Relaxed structures from a DFT study of Bi on Si's site at the single Shockley stacking fault (3,1) on (0001) in SiC (P63mc); 4H polytype

They can include metastable forms, forms that only their symmetry keeps from distorting, and reference structures, such as a clean host or a free molecule. Many lattices were held, and may come from another functional. Learned potentials proposed many of the starting structures, and made any amorphous part.

A periodic cell with the fault and a point defect at one site (1 Bi, 144 C and 143 Si atoms, charge +1), relaxed in r2SCAN:
288
Lattice="9.2277 -5.3276 0 0 10.6552 0 -1.538 -0.8879 30.2142" pbc="T T T"
Si 4.614 -2.664 0.001
Si 7.69 -2.663 0.002
Si 0 0 0.002
Si 3.076 0 0.001
Si 6.152 0 0.002
Si 1.538 2.664 0.001
Si 4.614 2.664 0.001
Si 7.69 2.664 0.001
Si 0 5.328 0.002
Si 3.076 5.328 0.002
Si 6.152 5.328 0.001
Si 1.538 7.992 0.002
C 4.614 -2.664 1.893
C 7.69 -2.664 1.893
C 0 0 1.893
C 3.076 0 1.894
C 6.151 0 1.893
C 1.538 2.663 1.893
C 4.614 2.664 1.894
C 7.69 2.664 1.893
C 0 5.327 1.893
C 3.076 5.327 1.893
C 6.152 5.327 1.893
C 1.538 7.991 1.893
Si 7.69 -4.44 2.512
Si 3.076 -1.776 2.512
Si 6.151 -1.776 2.512
Si 1.538 0.888 2.513
Si 4.613 0.888 2.513
Si 7.689 0.888 2.512
Si 0 3.551 2.512
Si 3.076 3.551 2.512
Si 6.152 3.551 2.512
Si 1.538 6.215 2.512
Si 4.613 6.215 2.512
Si 0 8.879 2.512
C 7.688 -4.441 4.399
C 3.074 -1.777 4.4
C 6.15 -1.777 4.399
C 1.536 0.887 4.401
C 4.612 0.887 4.401
C 7.688 0.887 4.399
C -0.002 3.55 4.4
C 3.074 3.55 4.401
C 6.15 3.55 4.4
C 1.536 6.214 4.4
C 4.612 6.214 4.4
C -0.002 8.878 4.399
Si 6.15 -3.553 5.022
Si 1.536 -0.889 5.025
Si 4.612 -0.889 5.024
Si 7.688 -0.89 5.024
Si -0.002 1.774 5.025
Si 3.074 1.775 5.026
Si 6.15 1.775 5.025
Si 1.536 4.438 5.025
Si 4.612 4.438 5.025
Si 7.688 4.438 5.024
Si -0.002 7.102 5.022
Si 3.074 7.102 5.024
C 6.15 -3.554 6.915
C 1.535 -0.89 6.921
C 4.612 -0.89 6.921
C 7.688 -0.89 6.92
C -0.003 1.774 6.921
C 3.074 1.774 6.923
C 6.15 1.774 6.921
C 1.536 4.438 6.921
C 4.612 4.438 6.921
C 7.687 4.437 6.92
C -0.002 7.102 6.915
C 3.074 7.103 6.92
Si 7.685 -4.441 7.533
Si 3.074 -1.777 7.536
Si 6.151 -1.78 7.533
Si 1.535 0.886 7.536
Si 4.612 0.886 7.536
Si 7.69 0.886 7.533
Si -0.002 3.55 7.536
Si 6.15 3.55 7.536
Si 3.074 3.551 7.537
Si 1.534 6.216 7.533
Si 4.613 6.216 7.533
Si -0.003 8.875 7.533
C 7.683 -4.442 9.423
C 3.075 -1.777 9.431
C 6.153 -1.782 9.423
C 1.533 0.885 9.432
C 4.616 0.884 9.432
C 7.694 0.886 9.423
C 6.15 3.55 9.43
C -0.001 3.55 9.43
C 3.074 3.554 9.432
C 1.534 6.219 9.423
C 4.615 6.219 9.423
C -0.004 8.873 9.423
Si -0.014 -0.009 10.037
Si 3.075 -0.003 10.049
Si 6.164 -0.009 10.037
Si 1.535 2.663 10.049
Si 4.614 2.663 10.048
Si 3.075 5.342 10.037
Si 4.615 -2.662 10.051
Si 7.69 -2.668 10.051
Si 7.687 2.659 10.051
Si 0.002 5.327 10.051
Si 6.147 5.326 10.051
Si 1.535 7.993 10.051
C -0.027 -0.017 11.926
C 6.179 -0.016 11.927
C 3.076 5.359 11.926
C 4.617 -2.656 11.953
C 7.695 -2.672 11.953
C 3.076 0.001 11.957
C 1.54 2.662 11.957
C 4.612 2.662 11.957
C 7.684 2.656 11.953
C 0.009 5.326 11.953
C 6.143 5.325 11.953
C 1.535 7.999 11.953
Si 1.5 0.865 12.513
Si 4.652 0.865 12.513
Si 3.076 3.595 12.513
Si 7.679 -4.446 12.57
Si 3.076 -1.776 12.574
Si 6.163 -1.784 12.57
Si 7.702 0.882 12.571
Si 0 3.551 12.574
Si 6.152 3.551 12.574
Si 1.537 6.228 12.571
Si 4.615 6.228 12.571
Si -0.011 8.871 12.57
C 1.333 0.769 14.385
C 4.819 0.77 14.386
C 3.077 3.789 14.385
C 7.656 -4.453 14.468
C 3.077 -1.766 14.473
C 6.181 -1.798 14.468
C 7.725 0.875 14.468
C 0.009 3.547 14.473
C 6.145 3.547 14.473
C 1.534 6.252 14.468
C 4.621 6.252 14.468
C -0.028 8.856 14.468
Si 6.153 -3.551 15.102
Si 1.501 -0.949 15.103
Si 4.653 -0.948 15.103
Si 7.699 -0.892 15.106
Si -0.071 1.773 15.103
Bi 3.076 1.776 15.1
Si 6.224 1.773 15.103
Si 7.683 4.435 15.106
Si 1.505 4.503 15.103
Si 4.649 4.503 15.103
Si 0.001 7.103 15.102
Si 3.077 7.113 15.105
C 6.154 -3.551 16.992
C 1.54 -0.886 16.993
C 4.615 -0.886 16.993
C 7.692 -0.888 16.994
C 0.003 1.775 16.992
C 6.152 1.776 16.993
C 1.541 4.439 16.993
C 4.615 4.439 16.993
C 7.691 4.44 16.994
C 0.002 7.104 16.992
C 3.078 7.105 16.994
C 3.078 1.777 17.241
Si 4.617 -2.668 17.635
Si 7.687 -2.662 17.635
Si -0.001 -0.001 17.637
Si 6.156 -0.001 17.637
Si 7.697 2.665 17.635
Si -0.002 5.332 17.635
Si 3.078 5.332 17.637
Si 6.157 5.332 17.635
Si 1.538 7.987 17.635
Si 3.077 -0.042 17.692
Si 1.502 2.686 17.692
Si 4.653 2.686 17.692
C 4.617 -2.664 19.523
C 7.691 -2.663 19.523
C 0.004 0.002 19.525
C 6.152 0.002 19.526
C 7.693 2.665 19.523
C 0.002 5.329 19.523
C 3.078 5.326 19.525
C 6.155 5.33 19.523
C 1.54 7.991 19.523
C 3.078 -0.016 19.558
C 1.525 2.673 19.558
C 4.631 2.673 19.558
Si 6.154 -3.551 20.16
Si 1.534 -0.895 20.174
Si 4.621 -0.894 20.174
Si 7.692 -0.887 20.16
Si -0.007 1.775 20.174
Si 3.078 1.777 20.172
Si 6.163 1.775 20.174
Si 1.537 4.449 20.174
Si 4.619 4.449 20.174
Si 7.692 4.44 20.16
Si 0.002 7.104 20.16
Si 3.078 7.104 20.16
C 6.153 -3.551 22.047
C 7.692 -0.888 22.047
C 7.69 4.44 22.047
C 0.002 7.104 22.047
C 3.077 7.105 22.047
C 1.536 -0.889 22.056
C 4.619 -0.889 22.056
C -0.002 1.774 22.055
C 3.077 1.777 22.054
C 6.157 1.774 22.056
C 1.54 4.444 22.055
C 4.615 4.444 22.056
Si 4.616 -2.665 22.679
Si 7.69 -2.663 22.679
Si -0.001 -0.001 22.682
Si 3.077 -0.001 22.68
Si 6.156 -0.001 22.682
Si 1.538 2.665 22.68
Si 4.617 2.665 22.68
Si 7.693 2.664 22.679
Si 0.001 5.33 22.679
Si 3.077 5.331 22.682
Si 6.154 5.33 22.679
Si 1.539 7.99 22.68
C 4.615 -2.664 24.559
C 7.69 -2.663 24.559
C 0 0 24.561
C 3.077 0 24.56
C 6.154 0 24.561
C 1.539 2.665 24.56
C 4.616 2.665 24.56
C 7.692 2.665 24.559
C 0 5.329 24.559
C 3.077 5.329 24.561
C 6.154 5.329 24.559
C 1.539 7.991 24.559
Si 7.691 -4.439 25.193
Si 3.077 -1.776 25.192
Si 6.153 -1.775 25.193
Si 1.539 0.888 25.192
Si 4.615 0.888 25.192
Si 7.691 0.889 25.193
Si 0 3.553 25.192
Si 3.077 3.553 25.192
Si 6.154 3.553 25.192
Si 1.539 6.216 25.193
Si 4.615 6.216 25.193
Si 0.002 8.88 25.193
C 7.691 -4.439 27.081
C 3.077 -1.776 27.08
C 6.152 -1.775 27.08
C 1.539 0.889 27.08
C 4.615 0.888 27.08
C 7.691 0.889 27.081
C 0.001 3.552 27.08
C 3.077 3.552 27.08
C 6.153 3.552 27.08
C 1.539 6.216 27.081
C 4.615 6.216 27.081
C 0.001 8.88 27.081
Si 4.615 -2.664 27.704
Si 7.69 -2.663 27.704
Si 0.001 0.001 27.704
Si 3.077 0 27.703
Si 6.153 0 27.704
Si 1.539 2.664 27.703
Si 4.615 2.664 27.703
Si 7.691 2.664 27.704
Si 0.001 5.328 27.704
Si 3.077 5.328 27.704
Si 6.153 5.328 27.704
Si 1.539 7.992 27.704
C 4.614 -2.663 29.588
C 7.69 -2.663 29.587
C 0.001 0 29.588
C 3.076 0 29.587
C 6.152 0 29.588
C 1.538 2.664 29.587
C 4.614 2.664 29.587
C 7.69 2.664 29.588
C 0 5.328 29.588
C 3.076 5.328 29.588
C 6.152 5.328 29.588
C 1.538 7.992 29.588

A periodic cell with the fault and a point defect at one site (1 Bi, 144 C and 143 Si atoms, charge +1), relaxed in r2SCAN:
288
Lattice="9.2277 -5.3276 0 0 10.6552 0 -1.538 -0.8879 30.2142" pbc="T T T"
Si 4.614 -2.665 0.008
Si 7.69 -2.665 0.007
Si 0 -0.001 0.007
Si 3.076 -0.001 0.007
Si 6.152 -0.001 0.008
Si 1.538 2.663 0.007
Si 4.614 2.663 0.007
Si 7.69 2.663 0.008
Si 0 5.327 0.008
Si 3.076 5.327 0.008
Si 6.152 5.327 0.008
Si 1.538 7.99 0.007
C 4.614 -2.665 1.897
C 7.69 -2.665 1.897
C 0 -0.001 1.897
C 3.076 -0.001 1.897
C 6.152 -0.001 1.897
C 1.538 2.663 1.897
C 4.614 2.663 1.897
C 7.69 2.663 1.898
C 0 5.327 1.898
C 3.076 5.327 1.897
C 6.152 5.327 1.898
C 1.538 7.991 1.897
Si 7.69 -4.441 2.518
Si 3.076 -1.777 2.518
Si 6.152 -1.777 2.518
Si 1.538 0.887 2.518
Si 4.614 0.887 2.518
Si 7.69 0.887 2.519
Si 0 3.551 2.518
Si 3.076 3.551 2.518
Si 6.152 3.551 2.518
Si 1.538 6.215 2.518
Si 4.614 6.215 2.519
Si 0 8.879 2.519
C 7.69 -4.441 4.404
C 3.076 -1.777 4.404
C 6.152 -1.777 4.404
C 1.538 0.887 4.404
C 4.614 0.887 4.404
C 7.69 0.887 4.404
C 0 3.551 4.404
C 3.076 3.551 4.404
C 6.152 3.551 4.404
C 1.538 6.215 4.404
C 4.614 6.215 4.404
C 0 8.879 4.404
Si 6.152 -3.553 5.03
Si 1.538 -0.889 5.03
Si 4.614 -0.889 5.03
Si 7.69 -0.889 5.03
Si 0 1.775 5.03
Si 3.076 1.775 5.03
Si 6.151 1.775 5.03
Si 1.538 4.439 5.03
Si 4.614 4.438 5.03
Si 7.689 4.439 5.03
Si 0 7.102 5.03
Si 3.076 7.103 5.03
C 6.151 -3.553 6.924
C 1.538 -0.889 6.924
C 4.614 -0.889 6.923
C 7.689 -0.889 6.923
C 0 1.775 6.924
C 3.076 1.775 6.924
C 6.151 1.775 6.923
C 1.537 4.439 6.923
C 4.613 4.439 6.924
C 7.689 4.439 6.924
C 0 7.102 6.924
C 3.076 7.102 6.923
Si 7.689 -4.441 7.541
Si 3.076 -1.777 7.541
Si 6.152 -1.776 7.54
Si 1.538 0.887 7.541
Si 4.614 0.886 7.54
Si 7.689 0.887 7.54
Si 0 3.551 7.541
Si 3.075 3.551 7.54
Si 6.151 3.551 7.541
Si 1.538 6.215 7.54
Si 4.613 6.214 7.541
Si 0 8.878 7.541
C 7.69 -4.44 9.431
C 3.077 -1.777 9.431
C 6.153 -1.776 9.43
C 1.538 0.887 9.431
C 4.614 0.886 9.43
C 7.689 0.888 9.43
C 0 3.552 9.431
C 3.075 3.552 9.43
C 6.151 3.55 9.432
C 1.539 6.215 9.43
C 4.614 6.214 9.43
C 0 8.879 9.431
Si 4.617 -2.666 10.051
Si 7.69 -2.664 10.053
Si 0 -0.001 10.053
Si 3.076 -0.001 10.053
Si 6.152 -0.001 10.055
Si 1.538 2.664 10.053
Si 4.611 2.661 10.051
Si 7.69 2.663 10.053
Si 0 5.331 10.051
Si 3.076 5.327 10.055
Si 6.152 5.327 10.053
Si 1.539 7.991 10.053
C 4.624 -2.669 11.946
C 4.606 2.659 11.946
C 0.001 5.337 11.946
C 7.693 -2.663 11.951
C 0.001 0 11.953
C 3.077 -0.003 11.951
C 6.153 0 11.955
C 1.537 2.665 11.951
C 7.689 2.665 11.951
C 3.077 5.327 11.955
C 6.153 5.325 11.951
C 1.541 7.993 11.951
Si 7.69 -4.44 12.563
Si 3.089 -1.783 12.553
Si 6.157 -1.777 12.569
Si 1.54 0.888 12.563
Si 4.612 0.885 12.568
Si 7.69 0.891 12.569
Si 6.141 3.544 12.553
Si 0.001 3.566 12.553
Si 3.073 3.55 12.569
Si 1.54 6.219 12.569
Si 4.618 6.213 12.569
Si 0.001 8.878 12.563
C 3.104 -1.791 14.438
C 6.127 3.536 14.437
C 0.002 3.582 14.438
C 7.693 -4.441 14.467
C 6.162 -1.778 14.465
C 1.537 0.887 14.467
C 4.609 0.882 14.465
C 7.689 0.896 14.466
C 3.069 3.55 14.465
C 1.542 6.224 14.466
C 4.622 6.21 14.466
C 0.002 8.882 14.467
Si 1.577 -0.909 15.028
Si 0.001 1.819 15.028
Si 7.654 4.418 15.027
Si 6.155 -3.552 15.089
Si 4.627 -0.893 15.083
Si 7.69 -0.875 15.083
Si 3.076 1.776 15.089
Si 6.143 1.769 15.084
Si 4.604 4.434 15.084
Si 1.54 4.452 15.084
Si 0.002 7.105 15.089
Si 3.088 7.097 15.084
C 1.744 -1.006 16.898
C 0.001 2.012 16.898
C 7.486 4.321 16.898
C 6.165 -3.558 16.989
C 4.65 -0.902 16.981
C 7.687 -0.85 16.981
C 3.066 1.77 16.989
C 6.123 1.753 16.981
C 4.58 4.425 16.981
C 1.544 4.478 16.981
C 0.002 7.116 16.989
C 3.108 7.081 16.981
Si 4.626 -2.67 17.623
Si 7.662 -2.598 17.621
Bi 0.001 0 17.62
Si 3.148 -0.007 17.621
Si 6.153 0 17.62
Si 7.649 2.605 17.621
Si 1.568 2.729 17.621
Si 4.605 2.658 17.623
Si 0.001 5.339 17.623
Si 3.077 5.328 17.62
Si 6.082 5.32 17.621
Si 1.582 7.933 17.621
C 4.618 -2.666 19.517
C 7.695 -2.664 19.515
C 3.075 -0.004 19.515
C 6.153 0 19.514
C 1.535 2.664 19.515
C 4.612 2.662 19.517
C 7.689 2.667 19.515
C 0.001 5.331 19.517
C 3.077 5.327 19.514
C 6.155 5.323 19.515
C 1.542 7.994 19.515
C 0.001 0 19.763
Si 6.154 -3.553 20.157
Si 1.577 -0.911 20.217
Si 4.621 -0.891 20.157
Si 7.69 -0.882 20.157
Si 0.001 1.819 20.217
Si 3.076 1.775 20.157
Si 6.147 1.772 20.157
Si 1.539 4.446 20.157
Si 4.609 4.436 20.157
Si 7.653 4.417 20.217
Si 0.001 7.104 20.157
Si 3.083 7.099 20.157
C 6.155 -3.555 22.047
C 4.616 -0.889 22.045
C 7.689 -0.887 22.045
C 3.073 1.773 22.047
C 6.151 1.773 22.045
C 1.539 4.44 22.045
C 4.613 4.438 22.045
C 0 7.106 22.047
C 3.077 7.101 22.045
C 1.552 -0.897 22.083
C 0 1.791 22.083
C 7.676 4.43 22.083
Si 4.615 -2.665 22.677
Si 7.684 -2.657 22.692
Si 0 -0.001 22.692
Si 3.086 0 22.692
Si 6.152 -0.001 22.678
Si 1.544 2.67 22.692
Si 4.613 2.662 22.677
Si 7.687 2.654 22.692
Si 0 5.327 22.677
Si 3.076 5.326 22.678
Si 6.143 5.328 22.692
Si 1.542 7.982 22.692
C 4.613 -2.665 24.558
C 7.686 -2.663 24.567
C 0 -0.001 24.567
C 3.079 0.001 24.567
C 6.152 -0.001 24.559
C 1.541 2.665 24.567
C 4.614 2.663 24.558
C 7.689 2.658 24.567
C 0 5.326 24.558
C 3.076 5.326 24.559
C 6.148 5.328 24.567
C 1.538 7.986 24.567
Si 7.687 -4.44 25.199
Si 3.077 -1.777 25.197
Si 6.149 -1.776 25.198
Si 1.54 0.888 25.199
Si 4.616 0.888 25.198
Si 7.69 0.884 25.198
Si 0 3.551 25.197
Si 3.079 3.552 25.198
Si 6.151 3.55 25.197
Si 1.538 6.211 25.198
Si 4.611 6.216 25.198
Si 0 8.876 25.199
C 7.689 -4.441 27.084
C 3.076 -1.777 27.083
C 6.15 -1.776 27.084
C 1.538 0.887 27.084
C 4.615 0.888 27.084
C 7.69 0.885 27.084
C 0 3.551 27.083
C 3.078 3.551 27.084
C 6.152 3.551 27.084
C 1.538 6.213 27.084
C 4.613 6.216 27.084
C 0 8.878 27.085
Si 4.613 -2.664 27.71
Si 7.689 -2.664 27.709
Si 0 -0.001 27.71
Si 3.077 -0.001 27.709
Si 6.152 -0.001 27.71
Si 1.539 2.663 27.709
Si 4.615 2.663 27.71
Si 7.69 2.662 27.709
Si 0 5.326 27.71
Si 3.076 5.326 27.71
Si 6.151 5.327 27.709
Si 1.538 7.99 27.709
C 4.614 -2.665 29.592
C 7.69 -2.664 29.591
C 0 -0.001 29.591
C 3.076 -0.001 29.591
C 6.152 -0.001 29.592
C 1.538 2.663 29.591
C 4.614 2.663 29.592
C 7.69 2.662 29.591
C 0 5.326 29.592
C 3.076 5.327 29.592
C 6.152 5.327 29.591
C 1.538 7.99 29.591

A periodic cell with the fault and a point defect at one site (1 Bi, 144 C and 143 Si atoms, charge +1), relaxed in r2SCAN:
288
Lattice="9.2277 -5.3276 0 0 10.6552 0 -1.538 -0.8879 30.2142" pbc="T T T"
C 4.613 -2.664 1.888
C 7.689 -2.664 1.889
C -0.001 0 1.89
C 3.075 0 1.89
C 6.151 0 1.888
C 1.537 2.663 1.89
C 4.613 2.663 1.889
C 7.69 2.664 1.888
C -0.001 5.327 1.889
C 3.075 5.327 1.888
C 6.152 5.328 1.889
C 1.537 7.991 1.889
Si 7.689 -4.44 2.506
Si 3.075 -1.776 2.506
Si 6.15 -1.776 2.504
Si 1.537 0.887 2.506
Si 4.613 0.888 2.506
Si 7.689 0.887 2.504
Si -0.001 3.551 2.506
Si 3.075 3.551 2.506
Si 6.152 3.551 2.504
Si 1.537 6.214 2.504
Si 4.613 6.215 2.504
Si 0 8.879 2.506
C 7.688 -4.44 4.397
C 3.073 -1.777 4.397
C 6.149 -1.777 4.393
C 1.536 0.887 4.397
C 4.612 0.887 4.397
C 7.688 0.887 4.393
C -0.002 3.55 4.397
C 3.075 3.55 4.397
C 6.151 3.551 4.393
C 1.536 6.213 4.393
C 4.612 6.214 4.393
C -0.001 8.878 4.397
Si 6.148 -3.551 5.015
Si 1.536 -0.888 5.02
Si 4.612 -0.889 5.017
Si 7.686 -0.889 5.015
Si -0.001 1.774 5.02
Si 3.073 1.774 5.02
Si 6.152 1.776 5.015
Si 1.536 4.439 5.017
Si 4.614 4.439 5.015
Si 7.687 4.438 5.017
Si -0.002 7.1 5.015
Si 3.073 7.1 5.015
C 6.146 -3.55 6.911
C 1.536 -0.889 6.922
C 4.612 -0.89 6.915
C 7.683 -0.888 6.911
C -0.002 1.774 6.922
C 3.074 1.774 6.922
C 6.154 1.778 6.911
C 1.536 4.439 6.915
C 4.616 4.44 6.911
C 7.687 4.438 6.915
C -0.001 7.097 6.911
C 3.073 7.097 6.911
Si 7.679 -4.439 7.522
Si 3.076 -1.786 7.522
Si 6.149 -1.777 7.531
Si 1.536 0.887 7.539
Si 4.62 0.889 7.522
Si 7.688 0.886 7.528
Si -0.008 3.556 7.522
Si 3.08 3.556 7.522
Si 6.151 3.551 7.532
Si 1.536 6.213 7.531
Si 4.612 6.214 7.528
Si -0.004 8.869 7.522
C 7.672 -4.437 9.411
C 3.08 -1.793 9.411
C 6.151 -1.778 9.429
C 4.629 0.891 9.411
C 7.688 0.887 9.421
C -0.013 3.563 9.411
C 3.086 3.563 9.411
C 6.149 3.55 9.429
C 1.537 6.216 9.429
C 4.613 6.214 9.421
C -0.006 8.862 9.412
C 1.537 0.887 9.465
Si 7.689 -2.665 10.049
Si -0.042 -0.025 10.002
Si 3.116 -0.025 10.002
Si 1.537 2.71 10.002
Si 4.612 2.663 10.049
Si 1.537 7.991 10.049
Si 4.62 -2.673 10.052
Si 6.161 -0.003 10.052
Si 7.681 2.655 10.052
Si -0.005 5.337 10.052
Si 3.078 5.337 10.052
Si 6.14 5.324 10.052
C -0.201 -0.116 11.881
C 3.276 -0.116 11.881
C 1.538 2.895 11.881
C 4.639 -2.688 11.955
C 7.699 -2.67 11.955
C 6.185 -0.011 11.956
C 7.664 2.639 11.956
C 4.604 2.658 11.955
C 6.118 5.317 11.956
C -0.008 5.361 11.955
C 3.083 5.362 11.956
C 1.538 8.001 11.955
Si 7.619 -4.441 12.589
Si 3.112 -1.837 12.589
Si 6.158 -1.78 12.587
Bi 1.538 0.887 12.606
Si 4.685 0.887 12.589
Si 7.69 0.887 12.591
Si 6.145 3.547 12.587
Si -0.035 3.613 12.589
Si 3.111 3.613 12.589
Si 1.538 6.223 12.587
Si 4.613 6.215 12.591
Si -0.036 8.818 12.589
C 7.692 -4.439 14.479
C 3.076 -1.775 14.479
C 6.153 -1.776 14.477
C 4.614 0.889 14.479
C 7.691 0.888 14.481
C 0.001 3.551 14.479
C 3.077 3.551 14.479
C 6.153 3.552 14.477
C 1.539 6.216 14.477
C 4.615 6.216 14.481
C 0.002 8.88 14.479
C 1.539 0.888 14.745
Si 6.148 -3.549 15.118
Si 4.617 -0.889 15.116
Si 7.685 -0.885 15.118
Si 6.158 1.779 15.118
Si 1.539 4.443 15.116
Si 4.62 4.443 15.118
Si 7.688 4.439 15.116
Si 0.001 7.098 15.118
Si 3.077 7.098 15.118
Si 1.539 -0.934 15.178
Si -0.039 1.799 15.178
Si 3.117 1.799 15.179
C 6.152 -3.549 17
C 1.539 -0.905 17.039
C 4.614 -0.887 16.999
C 7.689 -0.887 17
C -0.014 1.785 17.039
C 3.093 1.786 17.039
C 6.155 1.779 17
C 1.539 4.439 16.999
C 4.618 4.441 17
C 7.692 4.441 16.999
C 0.002 7.102 17
C 3.076 7.102 17
Si 4.613 -2.664 17.638
Si 6.153 0.003 17.638
Si 7.693 2.664 17.638
Si 0 5.327 17.638
Si 3.079 5.327 17.638
Si 6.154 5.331 17.638
Si 7.679 -2.656 17.656
Si -0.003 -0.002 17.652
Si 3.082 -0.002 17.652
Si 1.539 2.67 17.652
Si 4.628 2.672 17.656
Si 1.539 7.978 17.656
C 4.614 -2.663 19.524
C 7.685 -2.66 19.535
C 0 0 19.533
C 3.078 0 19.533
C 6.153 0.002 19.524
C 1.539 2.666 19.533
C 4.621 2.668 19.535
C 7.693 2.665 19.524
C 0.001 5.327 19.524
C 3.078 5.327 19.524
C 6.154 5.33 19.524
C 1.539 7.985 19.535
Si 6.15 -3.551 20.163
Si 1.539 -0.89 20.163
Si 4.616 -0.888 20.162
Si 7.689 -0.885 20.163
Si -0.001 1.778 20.164
Si 3.08 1.778 20.164
Si 6.156 1.777 20.163
Si 1.539 4.442 20.162
Si 4.617 4.443 20.163
Si 7.69 4.44 20.162
Si 0 7.101 20.163
Si 3.078 7.102 20.163
C 6.151 -3.552 22.048
C 1.539 -0.888 22.048
C 4.616 -0.888 22.048
C 7.69 -0.887 22.048
C 0 1.776 22.048
C 3.077 1.776 22.048
C 6.153 1.776 22.048
C 1.539 4.441 22.048
C 4.615 4.441 22.048
C 7.689 4.439 22.047
C 0 7.103 22.048
C 3.077 7.103 22.048
Si 4.615 -2.664 22.675
Si 7.69 -2.663 22.674
Si 0 0 22.674
Si 3.077 0 22.674
Si 6.153 0 22.675
Si 1.539 2.665 22.674
Si 4.615 2.665 22.674
Si 7.69 2.664 22.675
Si 0 5.328 22.675
Si 3.077 5.328 22.675
Si 6.152 5.328 22.675
Si 1.538 7.991 22.674
C 4.614 -2.664 24.556
C 7.69 -2.664 24.556
C 0 0 24.555
C 3.076 0 24.555
C 6.152 0 24.556
C 1.538 2.664 24.555
C 4.615 2.664 24.555
C 7.69 2.664 24.556
C 0 5.328 24.556
C 3.076 5.328 24.556
C 6.152 5.328 24.556
C 1.538 7.991 24.555
Si 7.69 -4.44 25.186
Si 3.076 -1.776 25.186
Si 6.152 -1.776 25.186
Si 1.538 0.888 25.185
Si 4.614 0.888 25.186
Si 7.69 0.888 25.186
Si 0 3.552 25.186
Si 3.076 3.552 25.186
Si 6.152 3.552 25.186
Si 1.538 6.216 25.186
Si 4.614 6.216 25.186
Si 0 8.88 25.186
C 7.69 -4.44 27.076
C 3.076 -1.776 27.076
C 6.152 -1.776 27.076
C 1.538 0.888 27.075
C 4.614 0.888 27.076
C 7.69 0.888 27.076
C 0 3.552 27.076
C 3.076 3.552 27.076
C 6.152 3.552 27.076
C 1.538 6.216 27.076
C 4.614 6.216 27.076
C 0 8.879 27.076
Si 4.614 -2.664 27.697
Si 7.69 -2.664 27.697
Si 0 0 27.697
Si 3.076 0 27.697
Si 6.152 0 27.697
Si 1.538 2.664 27.697
Si 4.614 2.664 27.697
Si 7.69 2.664 27.697
Si 0 5.328 27.697
Si 3.076 5.328 27.697
Si 6.152 5.328 27.697
Si 1.538 7.991 27.697
C 4.614 -2.664 29.583
C 7.69 -2.664 29.583
C 0 0 29.583
C 3.076 0 29.583
C 6.152 0 29.583
C 1.538 2.664 29.583
C 4.614 2.664 29.583
C 7.69 2.664 29.583
C 0 5.327 29.583
C 3.076 5.328 29.583
C 6.152 5.328 29.583
C 1.538 7.992 29.583
Si 3.076 -3.552 30.209
Si 6.152 -3.552 30.209
Si -1.538 -0.888 30.21
Si 1.538 -0.888 30.209
Si 4.614 -0.888 30.209
Si 0 1.776 30.209
Si 3.076 1.776 30.209
Si 6.152 1.776 30.209
Si -1.538 4.439 30.209
Si 1.538 4.439 30.209
Si 4.614 4.44 30.209
Si 0 7.103 30.209
